Relaxed structures: Im-3m Na(111) on Fddd TiGe2(010)

3 cells of Na(111) on 4 of TiGe2(010), with [11-2] along [100]; the film is strained by −1.5% and −2.1% in the plane and +1.6% along its normal. The learned potential PET-MAD placed the film on the substrate, for up to three pairs of terminations. DFT then relaxed up to 6 Å on each side of the interface, with the rest of the substrate held and the rest of the film rigid, and the same atoms of each slab alone.

The interface (Ge48Na30Ti24), relaxed in r2SCAN+rVV10:
102
Lattice="10.0313 0 0 5.0156 8.7395 0 0 0 38.4" pbc="T T F"
Ge 3.773 2.191 7.3
Ge 8.789 2.191 7.3
Ge 6.281 6.561 7.3
Ge 11.297 6.561 7.3
Ti 0.006 0.001 8.015
Ti 5.022 0.001 8.015
Ti 2.514 4.371 8.015
Ti 7.529 4.371 8.015
Ge 1.263 2.184 8.511
Ge 6.279 2.184 8.511
Ge 3.771 6.554 8.511
Ge 8.787 6.554 8.511
Ge 5.019 4.365 9.122
Ge 10.035 4.365 9.122
Ge 7.527 8.735 9.122
Ge 12.543 8.735 9.122
Ti 3.761 2.184 10.07
Ti 8.777 2.184 10.07
Ti 6.269 6.554 10.07
Ti 11.285 6.554 10.07
Ge 0.002 0 10.742
Ge 5.018 0 10.742
Ge 2.51 4.37 10.742
Ge 7.526 4.37 10.742
Ge 6.267 2.185 11.383
Ge 11.283 2.185 11.383
Ge 8.775 6.555 11.383
Ge 13.791 6.555 11.383
Ti 2.507 0.002 12.107
Ti 7.523 0.002 12.107
Ti 5.015 4.372 12.107
Ti 10.031 4.372 12.107
Ge 3.762 2.185 12.841
Ge 8.777 2.185 12.841
Ge 6.27 6.555 12.841
Ge 11.285 6.555 12.841
Ge 0 0 13.57
Ge 5.016 0 13.57
Ge 2.508 4.37 13.57
Ge 7.524 4.37 13.57
Ti 6.268 2.185 14.334
Ti 11.28 2.185 14.33
Ti 3.762 6.552 14.356
Ti 8.779 6.56 14.359
Ge 2.498 0.002 14.988
Ge 5.023 4.373 14.989
Ge 10.037 4.373 14.992
Ge 12.536 8.738 14.985
Ge 3.755 2.191 15.64
Ge 8.777 2.185 15.662
Ge 6.268 6.558 15.695
Ge 11.292 6.554 15.709
Ti 5.009 0.003 16.413
Ti 10.026 0 16.468
Ti 2.51 4.37 16.457
Ti 7.525 4.373 16.453
Ge 6.27 2.182 17.203
Ge 11.265 2.182 17.215
Ge 8.787 6.569 17.238
Ge 3.769 6.537 17.254
Ge 2.506 0.018 18.032
Ge 5.025 4.374 18.028
Ge 10.021 4.369 17.976
Ge 12.578 8.712 17.96
Ti 3.746 2.214 18.281
Ti 8.744 2.174 18.348
Ti 6.281 6.571 18.379
Ti 11.293 6.553 18.438
Ge 5.135 0.174 19.166
Ge 7.575 4.407 19.245
Ge 0.012 0.022 19.329
Ge 12.399 4.241 19.276
Na 8.678 6.939 20.517
Na 4.245 5.948 20.625
Na 5.685 2.697 20.812
Na 9.942 3.027 20.944
Na 2.587 1.434 21.045
Na 12.452 8.71 21.15
Na 7.4 4.939 22.302
Na 11.4 5.475 22.425
Na 5.595 8.095 22.715
Na 9.364 8.308 23.864
Na 8.642 2.182 24.085
Na 4.408 4.633 24.085
Na 2.135 2.159 24.95
Na 12.646 7.757 25.134
Na 7.645 5.321 25.525
Na 5.835 2.17 26.379
Na 10.85 5.083 26.379
Na 5.835 7.997 26.379
Na 9.182 2.17 27.645
Na 4.166 5.083 27.645
Na 9.182 7.997 27.645
Na 2.498 2.171 28.932
Na 7.513 5.084 28.932
Na 12.529 7.997 28.932
Na 5.85 2.175 29.933
Na 10.866 5.088 29.933
Na 5.85 8.001 29.933
Na 9.207 2.175 31.185
Na 4.191 5.088 31.185
Na 9.207 8.001 31.185

The strained slab of Im-3m Na(111) alone (Na30), relaxed in r2SCAN+rVV10:
30
Lattice="10.0313 0 0 5.0156 8.7395 0 0 0 24" pbc="T T F"
Na 9.169 2.178 6.628
Na 4.136 5.108 6.617
Na 9.127 8.009 6.637
Na 2.466 2.195 7.981
Na 7.476 5.083 7.976
Na 12.485 8.018 7.967
Na 5.809 2.18 8.886
Na 10.828 5.103 8.891
Na 5.808 8.007 8.878
Na 9.16 2.175 10.205
Na 4.141 5.093 10.207
Na 9.151 8.003 10.211
Na 2.471 2.176 11.525
Na 7.489 5.088 11.52
Na 12.502 7.999 11.518
Na 5.819 2.177 12.576
Na 10.834 5.09 12.576
Na 5.819 8.004 12.576
Na 9.166 2.177 13.842
Na 4.151 5.09 13.842
Na 9.166 8.004 13.842
Na 2.482 2.178 15.129
Na 7.497 5.091 15.129
Na 12.513 8.004 15.129
Na 5.834 2.182 16.13
Na 10.85 5.095 16.13
Na 5.834 8.008 16.13
Na 9.191 2.182 17.383
Na 4.175 5.095 17.383
Na 9.191 8.008 17.383
